Relaxed structures from a DFT study of these cases:
- an O vacancy with added 2 F near the interface of amorphous Al2O3 on amorphous InGaZn4O7
- an O vacancy near the interface of amorphous Al2O3 on amorphous InGaZn4O7

They can include metastable forms and reference structures, such as a clean host or a free molecule. Learned potentials proposed many of the starting structures, and made any amorphous part.

A periodic cell (Al52F2Ga11In11O154Zn44), relaxed in HSE06:
274
Lattice="11 0 0 0 11 0 0 0 25.5228" pbc="T T T"
Al 3.625 1.352 0.022
Zn 3.559 4.435 0.06
Zn 0.55 1.363 0.162
O 5.563 4.066 0.236
O 8.504 7.685 0.169
Zn 10.452 7.939 0.319
Zn 5.036 8.706 0.317
Al 10.818 4.615 0.393
Zn 2.213 7.032 0.391
Ga 6.652 0.473 0.457
O 7.001 9.707 0.556
In 7.268 5.81 0.729
O 3.158 8.893 0.764
Zn 8.61 2.207 1.423
O 2.939 5.633 1.44
O 5.855 7.289 1.403
O 3.954 1.883 1.679
O 10.447 1.556 1.82
O 7.803 3.909 2.002
O 6.841 1.323 2.084
O 0.871 7.631 2.119
In 7.712 8.44 2.094
O 10.834 4.534 2.161
In 5.728 3.174 2.274
Zn 4.394 6.54 2.41
O 8.286 6.483 2.537
Zn 1.352 5.752 2.626
Zn 2.387 8.938 2.61
Zn 10.704 10.881 2.762
O 9.532 9.325 2.926
Ga 3.054 0.991 3.041
O 1.671 10.709 3.051
Zn 0.321 2.795 3.165
O 4.875 4.882 3.296
In 8.915 4.817 3.603
Zn 10.582 7.785 3.614
O 6.957 9.589 3.625
O 3.774 7.941 3.651
O 4.382 0.037 3.845
O 2.177 2.476 3.786
Zn 6.297 0.633 3.852
O 5.571 2.548 4.355
O 1.966 5.49 4.474
Zn 5.31 8.918 4.45
In 3.435 3.88 4.642
Ga 8.631 10.008 4.574
O 10.199 3.396 4.689
O 10.263 0.159 4.751
Zn 5.784 5.709 4.817
O 9.96 6.314 4.917
O 0.939 8.416 4.943
Zn 2.618 7.338 5.122
Zn 1.032 10.371 5.148
O 7.599 5.008 5.294
O 7.673 0.421 5.351
O 6.352 7.364 5.556
Zn 4.244 0.453 5.738
In 0.367 4.846 5.726
O 8.942 8.621 5.74
Zn 9.412 1.541 5.928
Ga 8.133 6.864 5.88
O 4.651 4.647 6.078
O 2.391 0.217 6.226
In 6.447 3.218 6.188
O 5.106 9.744 6.19
O 1.794 3.593 6.668
In 10.723 7.972 6.657
O 3.258 7.742 6.885
Zn 6.634 10.819 6.915
O 5.359 1.458 7.016
Zn 1.514 1.67 7.046
O 8.179 2.443 7.151
Zn 5.334 8.15 7.25
O 0.548 6.167 7.402
Zn 2.736 9.588 7.489
O 10.692 1.47 7.593
O 0.735 9.449 7.59
O 8.765 6.937 7.705
Zn 4.687 5.129 7.966
O 6.251 4.044 8.191
Zn 2.316 6.791 8.251
O 6.762 9.646 8.447
Zn 9.697 2.862 8.546
Ga 1.97 3.84 8.524
O 5.616 6.759 8.54
Zn 4.236 1.19 8.585
Zn 0.032 10.857 8.681
Zn 6.994 2.375 8.813
Zn 7.308 5.63 8.841
O 2.553 2.124 8.896
O 3.837 10.307 8.935
Zn 10.252 5.723 8.964
O 3.117 5.125 9.107
In 8.329 8.524 9.149
O 8.788 4.475 9.34
O 0.396 4.018 9.419
O 9.499 10.136 9.714
O 5.686 1.408 9.936
O 2.374 7.731 9.877
O 8.564 2.049 10.082
Zn 5.7 10.245 10.098
O 10.462 7.124 10.276
O 1.175 10.976 10.28
O 7.549 7.094 10.413
Zn 5.535 7.277 10.405
In 2.85 9.613 10.705
Ga 8.563 0.382 10.84
In 2.154 1.694 10.992
Ga 8.426 3.679 11.115
Ga 1.097 7.263 11.078
Zn 3.476 5.106 11.238
O 4.768 8.843 11.246
Ga 5.407 2.471 11.401
O 6.608 3.894 11.357
Zn 0.413 4.396 11.39
Zn 10.784 9.977 11.421
O 7.176 10.389 11.375
O 3.707 3.181 11.488
Zn 8.991 6.955 11.738
O 3.493 0.314 11.824
O 9.605 4.929 11.846
O 4.954 6.141 11.947
O 1.714 5.764 12.053
O 1.201 8.814 12.052
O 9.79 0.435 12.185
O 0.734 2.658 12.165
O 9.415 8.654 12.654
Zn 6.472 5.293 12.789
O 8.46 2.636 12.888
Zn 4.743 7.849 12.986
Zn 7.752 9.582 13.031
O 5.634 1.631 13.135
Ga 10.192 1.983 13.14
Al 4.128 0.527 13.425
O 8.006 6.234 13.612
Zn 0.027 8.574 13.705
Zn 9.669 5.272 13.802
O 3.014 7.528 13.88
Al 2.012 6.066 14.038
Ga 7.122 2.415 14.12
Zn 4.316 3.247 14.1
O 6.355 8.324 14.108
Zn 1.574 2.677 14.162
O 2.728 4.421 14.232
O 0.224 6.658 14.226
O 3.197 1.652 14.293
O 6.191 4.06 14.345
O 4.24 9.978 14.343
O 0.204 1.234 14.423
O 10.524 3.714 14.405
O 7.221 10.641 14.61
O 1.251 9.621 14.849
Al 2.867 8.912 14.949
Al 7.579 7.309 14.979
Al 5.806 9.758 15.262
Al 0.376 10.992 15.567
O 7.812 1.883 15.764
O 9.067 7.801 15.841
Al 8.142 0.175 15.982
O 4.346 5.68 16.002
O 1.819 6.003 15.979
O 9.723 10.403 15.961
Al 10.757 3.756 16.122
Al 2.957 4.436 16.145
Al 5.899 4.767 16.064
Al 0.18 6.702 16.052
O 4.594 3.236 16.166
O 6.816 6.366 16.227
O 1.493 3.251 16.266
O 5.337 0.148 16.561
O 10.108 5.401 16.59
O 3.195 8.397 16.589
O 6.413 8.898 16.696
O 7.402 4.144 16.983
Al 9.735 8.948 16.976
O 0.911 0.54 17.065
Al 4.841 1.77 17.114
O 0.338 8.177 17.067
O 9.852 2.852 17.261
Al 3.52 6.488 17.4
Al 1.617 1.998 17.544
Al 7.965 2.515 17.534
Al 8.557 5.348 17.547
O 7.753 0.023 17.723
Al 6.434 7.447 17.789
Al 1.928 8.637 17.825
O 3.286 1.529 17.942
O 3.063 4.729 17.922
Al 6.103 10.242 17.983
O 6.168 2.33 18.2
O 5.037 6.536 18.418
O 7.797 6.588 18.563
O 2.432 7.188 18.623
O 9.473 9.401 18.673
O 2.224 10.022 18.826
O 1.092 2.942 18.937
O 8.779 1.892 19.114
Al 10.197 3.054 19.122
O 9.179 4.56 19.098
O 5.966 8.803 19.055
Al 3.334 0.325 19.239
O 5.091 0.124 19.317
Al 8.948 0.125 19.254
Al 2.514 4.192 19.476
Al 5.741 3.106 19.704
O 6.46 4.696 20.049
O 3.949 3.133 20.091
O 1.154 5.29 20.082
Al 5.199 5.937 20.068
O 0.728 8.401 20.139
Al 9.995 8.477 20.074
O 10.697 0.256 20.207
Al 8.188 5.598 20.152
Al 2.043 6.964 20.331
Al 1.175 10.145 20.394
O 9.322 6.969 20.492
O 7.714 10.729 20.508
O 3.579 5.6 20.63
Al 5.046 8.653 20.557
O 2.444 0.423 20.768
Al 6.11 0.359 20.857
O 10.534 3.025 20.975
O 3.32 8.352 20.965
O 5.902 2.08 21.121
O 5.859 7.163 21.176
Al 0.607 4.347 21.431
O 9.528 9.169 21.643
O 5.305 9.991 21.649
Al 10.748 1.39 21.673
Al 4.268 2.657 21.834
O 2.225 3.762 22.048
O 8.43 5.443 22.03
O 1.858 6.667 22.134
Al 9.048 7.205 22.225
Al 8.335 10.406 22.2
O 0.935 10.108 22.334
O 9.206 0.951 22.36
Al 3.3 5.362 22.497
Al 2.359 0.334 22.556
O 3.973 1.157 22.739
Al 2.985 8.09 22.736
O 4.711 4.12 22.797
O 6.848 0.35 22.979
O 1.09 1.63 22.957
O 10.863 4.88 22.957
O 7.644 7.898 22.981
Al 5.972 7.234 23.061
Al 9.06 4.313 23.198
O 4.219 6.853 23.152
O 10.446 7.508 23.291
Al 10.582 9.334 23.312
O 7.436 3.373 23.425
Al 5.093 10.606 23.354
Al 8.061 1.683 23.533
O 3.251 9.867 23.468
Al 0.843 6.375 23.637
F 9.681 2.768 23.72
Al 1.722 3.286 23.78
O 8.929 9.908 23.889
Al 6.018 4.248 23.985
O 2.311 5.121 24.088
O 5.769 8.879 24.055
O 6.522 5.91 24.222
O 1.944 7.886 24.215
Al 7.683 8.846 24.543
O 3.15 2.77 24.714
O 0.276 9.568 25.043
Al 2.095 9.603 24.968
O 5.036 0.39 25.078
F 9.174 4.756 25.108
O 0.624 3.247 25.248
O 8.037 1.417 25.268
O 0.326 6.19 25.419
O 2.168 0.353 25.48

A periodic cell (Al52F2Ga11In11O154Zn44), relaxed in HSE06:
274
Lattice="11 0 0 0 11 0 0 0 25.5228" pbc="T T T"
Al 3.63 1.351 0.006
Zn 3.665 4.453 0.002
Zn 10.361 7.892 0.044
O 8.457 7.654 0.106
Zn 0.575 1.41 0.195
O 5.697 4.048 0.175
Zn 5.047 8.669 0.305
Ga 6.626 0.443 0.479
Al 10.812 4.601 0.457
Zn 2.153 7.059 0.472
O 6.997 9.68 0.548
In 7.294 5.744 0.677
O 3.182 8.925 0.756
O 3.014 5.614 1.384
O 5.884 7.246 1.361
Zn 8.605 2.188 1.457
O 3.961 1.877 1.664
O 10.456 1.534 1.827
O 6.812 1.267 2.108
In 7.745 8.385 2.067
O 7.792 3.798 2.175
O 10.926 4.506 2.227
O 1.057 7.554 2.203
In 5.745 3.141 2.301
Zn 4.441 6.51 2.395
O 8.305 6.421 2.483
Zn 2.485 8.931 2.636
Zn 1.482 5.662 2.657
Zn 10.72 10.836 2.73
O 9.578 9.263 2.916
Ga 3.079 0.979 3.037
O 1.696 10.691 3.032
Zn 0.338 2.759 3.201
O 4.902 4.855 3.301
In 8.947 4.802 3.626
Zn 10.679 7.747 3.578
O 7.007 9.538 3.609
O 3.85 7.904 3.664
O 4.388 0 3.841
O 2.2 2.443 3.808
Zn 6.303 0.58 3.865
O 5.508 2.516 4.394
O 2.041 5.451 4.518
Zn 5.381 8.867 4.466
Ga 8.668 9.971 4.562
O 10.286 0.135 4.728
O 10.225 3.36 4.737
In 3.492 3.821 4.671
Zn 5.816 5.692 4.815
O 10.007 6.304 4.908
O 0.989 8.413 4.957
Zn 2.666 7.315 5.123
Zn 1.075 10.373 5.091
O 7.697 0.394 5.33
O 7.632 5.003 5.32
O 6.378 7.344 5.571
Zn 4.26 0.424 5.739
In 0.409 4.828 5.73
O 8.963 8.608 5.764
Zn 9.433 1.54 5.902
Ga 8.158 6.848 5.897
O 4.691 4.644 6.096
O 2.4 0.192 6.233
In 6.454 3.206 6.203
O 5.15 9.732 6.182
In 10.76 7.962 6.641
O 1.825 3.566 6.685
O 3.28 7.733 6.898
Zn 6.669 10.813 6.913
O 5.373 1.438 7.028
Zn 1.525 1.65 7.051
O 8.18 2.405 7.149
Zn 5.343 8.145 7.259
O 0.57 6.153 7.406
Zn 2.73 9.571 7.495
O 10.701 1.452 7.591
O 8.778 6.912 7.721
O 0.751 9.394 7.661
Zn 4.708 5.125 7.979
O 6.268 4.03 8.212
Zn 2.328 6.789 8.264
Zn 9.698 2.844 8.537
Ga 1.988 3.827 8.535
O 5.634 6.756 8.549
O 6.784 9.649 8.456
Zn 4.241 1.17 8.585
Zn 0.035 10.843 8.682
Zn 6.997 2.349 8.815
Zn 7.327 5.621 8.842
O 2.568 2.112 8.917
O 3.847 10.288 8.933
Zn 10.271 5.715 8.962
O 3.135 5.115 9.118
In 8.347 8.511 9.139
O 8.809 4.462 9.338
O 0.416 4.009 9.431
O 9.505 10.126 9.729
O 5.683 1.402 9.944
O 2.403 7.706 9.906
O 8.571 2.039 10.083
Zn 5.712 10.24 10.1
O 10.476 7.113 10.283
O 1.18 10.971 10.286
O 7.561 7.092 10.417
Zn 5.548 7.281 10.409
In 2.856 9.609 10.702
Ga 8.568 0.376 10.845
In 2.151 1.694 11.002
Ga 8.433 3.675 11.108
Ga 1.106 7.258 11.091
Zn 3.477 5.117 11.226
O 4.777 8.845 11.252
Ga 5.407 2.476 11.398
O 6.614 3.893 11.356
Zn 0.418 4.393 11.394
Zn 10.792 9.976 11.421
O 7.173 10.401 11.389
O 3.71 3.192 11.53
Zn 9.003 6.954 11.735
O 3.488 0.313 11.826
O 9.608 4.926 11.848
O 4.954 6.144 11.951
O 1.716 5.761 12.073
O 1.204 8.813 12.063
O 9.791 0.424 12.197
O 0.731 2.653 12.176
O 9.413 8.645 12.673
Zn 6.478 5.297 12.779
O 8.457 2.634 12.883
Zn 4.737 7.85 12.985
Zn 7.755 9.584 13.03
O 5.624 1.634 13.134
Ga 10.186 1.979 13.142
Al 4.12 0.536 13.424
O 8.006 6.232 13.616
Zn 0.031 8.586 13.714
Zn 9.674 5.277 13.799
O 3.011 7.534 13.89
Al 2.006 6.073 14.048
Ga 7.106 2.424 14.103
Zn 4.286 3.263 14.063
O 6.349 8.327 14.111
Zn 1.556 2.679 14.18
O 0.226 6.666 14.241
O 3.183 1.657 14.295
O 6.166 4.065 14.334
O 2.69 4.418 14.262
O 4.233 9.985 14.339
O 0.188 1.246 14.446
O 10.516 3.713 14.405
O 7.213 10.651 14.603
Al 2.862 8.925 14.948
O 1.247 9.64 14.87
Al 7.582 7.316 14.97
Al 5.8 9.769 15.248
Al 0.366 0.008 15.592
O 7.798 1.897 15.745
O 9.057 7.803 15.858
Al 8.139 0.193 15.965
Al 5.873 4.77 16.048
O 4.331 5.687 15.997
O 1.822 6.028 16.011
O 9.71 10.406 15.956
Al 10.721 3.751 16.123
Al 0.17 6.708 16.063
O 4.554 3.246 16.153
Al 2.943 4.426 16.161
O 6.824 6.366 16.224
O 1.453 3.269 16.325
O 5.306 0.163 16.555
O 10.08 5.404 16.565
O 3.187 8.414 16.591
O 6.421 8.929 16.687
O 7.369 4.146 16.972
Al 9.723 8.962 16.983
O 0.854 0.568 17.105
Al 4.789 1.782 17.099
O 0.323 8.188 17.077
O 9.813 2.843 17.262
Al 3.482 6.508 17.373
Al 7.918 2.512 17.517
Al 8.502 5.394 17.482
Al 1.547 2.026 17.616
O 7.745 0.079 17.715
Al 6.407 7.483 17.771
Al 1.915 8.657 17.823
O 3.056 4.734 17.935
O 3.238 1.561 17.953
Al 6.093 10.275 17.969
O 6.132 2.334 18.173
O 5.011 6.573 18.391
O 7.779 6.634 18.536
O 2.415 7.208 18.62
O 9.473 9.451 18.676
O 2.211 10.046 18.818
O 0.991 2.941 19.045
O 5.956 8.833 19.038
O 8.722 1.945 19.147
Al 10.12 3.1 19.107
O 9.164 4.617 19.051
Al 3.328 0.343 19.233
O 5.08 0.143 19.305
Al 8.936 0.171 19.253
Al 2.564 4.254 19.521
Al 5.737 3.11 19.683
O 6.448 4.708 19.99
Al 5.194 5.948 20.025
O 3.952 3.135 20.082
O 1.155 5.323 20.065
Al 8.166 5.658 20.084
O 0.718 8.444 20.141
Al 9.983 8.524 20.084
O 10.695 0.348 20.198
Al 2.026 7.014 20.328
Al 1.16 10.195 20.382
O 9.293 7.027 20.486
Al 5.041 8.658 20.539
O 7.713 10.751 20.504
O 3.583 5.597 20.607
O 2.447 0.449 20.759
Al 6.1 0.362 20.844
O 3.319 8.354 20.958
O 5.903 2.081 21.097
O 5.864 7.163 21.134
O 10.332 3.144 21.155
Al 0.655 4.371 21.412
O 9.568 9.252 21.633
O 5.303 9.991 21.634
Al 10.745 1.4 21.705
Al 4.282 2.652 21.823
O 8.443 5.393 21.91
O 2.248 3.763 22.009
O 1.865 6.678 22.122
Al 9.05 7.113 22.237
Al 8.325 10.415 22.197
O 0.921 10.173 22.312
O 9.21 0.962 22.393
Al 3.331 5.364 22.481
Al 2.364 0.352 22.55
O 3.985 1.152 22.725
Al 9.211 4.027 22.674
Al 2.998 8.083 22.741
O 4.745 4.117 22.769
O 1.102 1.677 22.928
O 10.884 4.898 22.912
O 7.662 7.901 22.924
O 6.845 0.335 22.981
Al 5.991 7.22 23.02
O 4.238 6.848 23.118
O 7.499 3.315 23.221
O 10.453 7.514 23.281
Al 10.572 9.367 23.261
Al 5.091 10.595 23.346
O 3.243 9.86 23.446
Al 8.052 1.653 23.57
Al 0.875 6.356 23.64
F 9.704 2.784 23.807
Al 1.751 3.309 23.788
Al 6.133 4.227 23.884
O 8.915 9.906 23.888
O 5.774 8.86 24.027
O 2.334 5.114 24.05
O 6.563 5.897 24.135
O 1.97 7.859 24.231
Al 7.652 8.842 24.511
O 3.199 2.78 24.689
O 0.278 9.55 24.992
Al 2.099 9.596 24.961
O 5.027 0.368 25.066
O 7.98 1.44 25.296
O 0.68 3.277 25.268
O 2.159 0.366 25.431
O 0.318 6.171 25.411
F 9.134 4.647 25.503

A periodic cell (Al52F2Ga11In11O154Zn44), relaxed in r2SCAN:
274
Lattice="11 0 0 0 11 0 0 0 25.5228" pbc="T T T"
Al 3.622 1.353 0.046
Zn 3.551 4.425 0.076
Zn 0.545 1.343 0.194
O 5.548 4.049 0.241
O 8.515 7.681 0.179
Zn 5.035 8.701 0.335
Al 10.805 4.603 0.415
Zn 2.241 7.001 0.378
Zn 10.47 7.936 0.386
Ga 6.652 0.474 0.473
O 7.001 9.706 0.572
In 7.288 5.805 0.736
O 3.159 8.875 0.786
Zn 8.613 2.207 1.44
O 5.86 7.281 1.42
O 2.932 5.617 1.463
O 3.945 1.886 1.703
O 10.437 1.549 1.842
O 7.793 3.909 2.004
O 6.845 1.326 2.105
O 0.842 7.632 2.115
In 7.71 8.442 2.116
O 10.817 4.522 2.188
In 5.705 3.171 2.285
Zn 4.395 6.533 2.419
Zn 1.335 5.756 2.636
O 8.33 6.492 2.555
Zn 2.366 8.924 2.629
Zn 10.719 10.874 2.793
O 9.531 9.33 2.947
Ga 3.042 0.967 3.056
O 1.665 10.691 3.054
Zn 0.323 2.775 3.182
O 4.875 4.882 3.315
In 8.917 4.802 3.614
Zn 10.559 7.766 3.62
O 3.765 7.931 3.653
O 6.945 9.589 3.654
Zn 6.301 0.612 3.849
O 2.158 2.452 3.805
O 4.389 10.994 3.826
O 5.505 2.517 4.382
O 1.957 5.484 4.473
Zn 5.267 8.946 4.452
Ga 8.634 10.018 4.595
O 10.191 3.362 4.714
In 3.426 3.858 4.676
O 10.274 0.161 4.779
Zn 5.763 5.748 4.82
O 9.95 6.31 4.946
O 0.939 8.395 4.929
Zn 2.615 7.316 5.123
Zn 1.013 10.346 5.248
O 7.578 5.004 5.292
O 7.669 0.444 5.353
O 6.36 7.383 5.569
Zn 4.303 0.524 5.704
In 0.364 4.836 5.743
O 8.939 8.635 5.769
Zn 9.436 1.58 5.908
Ga 8.139 6.864 5.892
O 4.659 4.671 6.093
O 2.453 0.253 6.191
In 6.46 3.24 6.184
O 5.079 9.765 6.206
O 1.84 3.596 6.651
In 10.734 7.974 6.674
O 3.287 7.741 6.867
Zn 6.656 10.809 6.916
O 5.404 1.465 7.037
Zn 1.542 1.669 7.023
O 8.208 2.465 7.144
Zn 5.381 8.165 7.258
O 0.581 6.169 7.417
Zn 2.833 9.611 7.425
O 0.782 9.534 7.476
O 10.723 1.5 7.578
O 8.788 6.917 7.713
Zn 4.693 5.125 7.977
O 6.255 4.036 8.212
Zn 2.36 6.789 8.232
O 6.772 9.605 8.421
Zn 9.716 2.879 8.531
Ga 1.991 3.842 8.516
O 5.619 6.756 8.539
Zn 4.252 1.194 8.578
Zn 0.064 10.879 8.651
Zn 7.007 2.347 8.787
O 2.576 2.124 8.884
Zn 7.306 5.622 8.858
Zn 10.256 5.725 8.947
O 3.868 10.308 8.929
O 3.13 5.13 9.126
In 8.364 8.512 9.181
O 8.801 4.478 9.331
O 0.408 4.017 9.404
O 9.536 10.154 9.687
O 2.356 7.741 9.847
O 5.708 1.392 9.931
O 8.579 2.047 10.062
Zn 5.704 10.227 10.069
O 10.431 7.161 10.237
O 1.18 10.982 10.263
O 7.541 7.067 10.424
Zn 5.533 7.276 10.399
In 2.856 9.611 10.694
Ga 8.571 0.38 10.817
In 2.162 1.704 10.983
Ga 1.075 7.27 11.048
Ga 8.434 3.681 11.099
Zn 3.473 5.113 11.224
O 4.775 8.838 11.245
O 6.612 3.912 11.329
O 7.202 10.332 11.322
Ga 5.423 2.479 11.381
Zn 0.423 4.398 11.368
Zn 10.797 9.998 11.416
O 3.719 3.19 11.5
Zn 8.986 6.943 11.745
O 3.502 0.315 11.81
O 9.62 4.939 11.827
O 4.948 6.138 11.941
O 1.706 5.774 12.028
O 1.198 8.816 12.039
O 9.777 0.43 12.189
O 0.733 2.667 12.157
O 9.41 8.649 12.638
Zn 6.476 5.3 12.767
O 8.455 2.644 12.861
Zn 4.748 7.841 12.982
Zn 7.749 9.576 13.014
O 5.649 1.621 13.111
Ga 10.188 1.993 13.134
Al 4.14 0.524 13.411
O 8.012 6.226 13.597
Zn 0.018 8.578 13.687
Zn 9.671 5.263 13.786
O 3.014 7.522 13.858
Al 2.001 6.065 14.011
Ga 7.12 2.42 14.101
Zn 1.583 2.668 14.145
Zn 4.316 3.261 14.052
O 6.358 8.314 14.098
O 2.72 4.417 14.206
O 0.211 6.656 14.197
O 3.21 1.653 14.286
O 6.189 4.068 14.322
O 4.244 9.971 14.324
O 0.219 1.225 14.399
O 10.507 3.698 14.389
O 7.218 10.639 14.586
O 1.252 9.608 14.827
Al 2.872 8.905 14.93
Al 7.589 7.302 14.965
Al 5.806 9.753 15.251
Al 0.377 10.981 15.546
O 7.814 1.887 15.741
O 9.087 7.787 15.825
O 9.722 10.395 15.939
Al 8.146 0.177 15.956
Al 5.896 4.766 16.049
O 4.344 5.686 15.986
O 1.805 6 15.955
Al 0.161 6.704 16.03
O 4.588 3.24 16.139
Al 10.746 3.743 16.111
Al 2.95 4.437 16.125
O 1.488 3.242 16.247
O 6.827 6.362 16.22
O 5.331 0.144 16.546
O 10.102 5.39 16.576
O 3.203 8.397 16.576
O 6.43 8.901 16.688
O 7.396 4.135 16.977
Al 9.738 8.946 16.968
O 0.91 0.52 17.051
Al 4.829 1.772 17.086
O 0.342 8.178 17.058
O 9.85 2.825 17.251
Al 3.525 6.487 17.395
Al 1.609 1.986 17.528
Al 7.956 2.499 17.527
Al 8.548 5.35 17.533
O 7.753 0.043 17.706
Al 6.435 7.45 17.786
Al 1.933 8.64 17.815
O 3.282 1.529 17.929
O 3.057 4.727 17.908
Al 6.102 10.249 17.977
O 6.155 2.322 18.184
O 5.042 6.526 18.411
O 7.799 6.593 18.561
O 2.437 7.191 18.619
O 9.463 9.399 18.665
O 2.227 10.023 18.823
O 1.088 2.933 18.925
O 5.958 8.805 19.049
O 8.765 1.898 19.126
Al 10.192 3.05 19.119
O 9.18 4.559 19.085
Al 3.332 0.333 19.238
O 5.09 0.126 19.318
Al 8.946 0.129 19.253
Al 2.505 4.184 19.463
Al 5.737 3.098 19.694
O 6.46 4.688 20.043
O 3.94 3.123 20.085
O 1.147 5.287 20.075
Al 8.189 5.59 20.149
Al 5.198 5.931 20.068
O 0.723 8.396 20.135
Al 9.989 8.471 20.069
O 10.697 0.255 20.206
Al 2.035 6.963 20.328
Al 1.176 10.139 20.395
O 9.331 6.955 20.492
O 7.709 10.723 20.504
O 3.575 5.598 20.629
Al 5.039 8.653 20.557
O 2.443 0.424 20.773
Al 6.106 0.356 20.859
O 10.53 3.026 20.975
O 3.309 8.355 20.969
O 5.903 2.08 21.12
O 5.856 7.161 21.177
Al 0.599 4.352 21.435
O 9.523 9.163 21.641
Al 10.742 1.393 21.675
O 5.301 9.987 21.656
Al 4.266 2.653 21.834
O 8.418 5.44 22.034
O 2.215 3.761 22.058
O 1.847 6.663 22.14
Al 9.044 7.204 22.226
Al 8.33 10.4 22.201
O 0.938 10.09 22.34
O 9.199 0.949 22.357
Al 3.295 5.36 22.503
Al 2.357 0.328 22.564
O 3.974 1.154 22.745
Al 2.973 8.093 22.744
O 4.706 4.12 22.795
O 6.844 0.347 22.991
O 1.082 1.621 22.967
O 10.855 4.877 22.967
O 7.64 7.899 22.987
Al 5.967 7.232 23.069
Al 9.049 4.311 23.205
O 4.211 6.855 23.157
O 10.439 7.504 23.299
Al 10.581 9.329 23.332
O 7.427 3.366 23.433
Al 5.092 10.603 23.367
Al 8.062 1.679 23.544
O 3.249 9.865 23.485
F 9.68 2.764 23.727
Al 0.829 6.373 23.651
Al 1.71 3.276 23.793
O 8.928 9.91 23.896
Al 6.008 4.242 23.993
O 2.307 5.119 24.103
O 5.766 8.877 24.073
O 6.516 5.906 24.228
O 1.935 7.882 24.231
Al 7.688 8.844 24.556
O 3.146 2.764 24.721
Al 2.094 9.597 24.996
O 5.033 0.392 25.094
F 9.159 4.75 25.121
O 0.272 9.567 25.066
O 8.044 1.415 25.285
O 0.614 3.232 25.269
O 0.32 6.177 25.435
O 2.169 0.347 25.507
